Relaxed point defects in NiHfPd (P4/nmm)

Each is one defect in a periodic cell, named by the atoms that it adds and removes. Nearby atoms may have rearranged, and its site needn't be the most stable one. Unless it was free, the lattice is the bulk crystal's, which may come from another functional.

One Ni vacancy (Hf16Ni15Pd16), relaxed in r2SCAN:
47
Lattice="-6.6021 -6.6021 0 6.6021 -6.6021 0 0 6.6021 8.4869" pbc="T T T"
Ni 0.825 -9.114 0.632
Ni -2.512 -5.777 0.632
Ni 0.825 -5.777 0.614
Ni 4.162 -5.777 0.632
Ni 0.825 -2.44 0.632
Ni -2.476 -9.078 0.682
Ni -2.476 -2.476 0.682
Hf -0.834 -10.72 1.942
Hf -4.117 -7.436 1.942
Hf -0.835 -7.437 1.944
Hf 2.485 -7.437 1.944
Hf -4.117 -4.117 1.942
Hf -0.835 -4.117 1.944
Hf 2.485 -4.117 1.944
Hf -0.834 -0.834 1.942
Pd 0.825 -5.777 3.332
Pd 0.825 0.825 3.323
Pd 0.825 -9.065 3.405
Pd -2.463 -5.777 3.405
Pd 4.114 -5.777 3.405
Pd 0.825 -2.488 3.405
Pd -2.476 -2.476 3.452
Pd 4.126 -2.476 3.452
Pd -4.164 -4.164 5.044
Pd -0.787 -0.787 5.044
Pd 2.438 -0.787 5.044
Pd -0.787 2.438 5.044
Pd -0.703 -7.305 5.133
Pd -0.703 -4.249 5.133
Pd 2.353 -4.249 5.133
Pd -4.249 -0.703 5.133
Hf -2.476 -2.476 6.375
Hf 4.126 -2.476 6.375
Hf 0.825 -2.482 6.516
Hf -2.482 0.825 6.516
Hf 4.132 0.825 6.516
Hf 0.825 4.132 6.516
Hf 0.825 0.825 6.566
Hf 0.825 -5.777 7.087
Ni -0.976 -3.975 7.839
Ni 2.627 -3.975 7.839
Ni -3.975 -0.976 7.839
Ni 5.626 -0.976 7.839
Ni -0.873 -0.873 7.82
Ni 2.523 -0.873 7.82
Ni -0.873 2.523 7.82
Ni 2.523 2.523 7.82
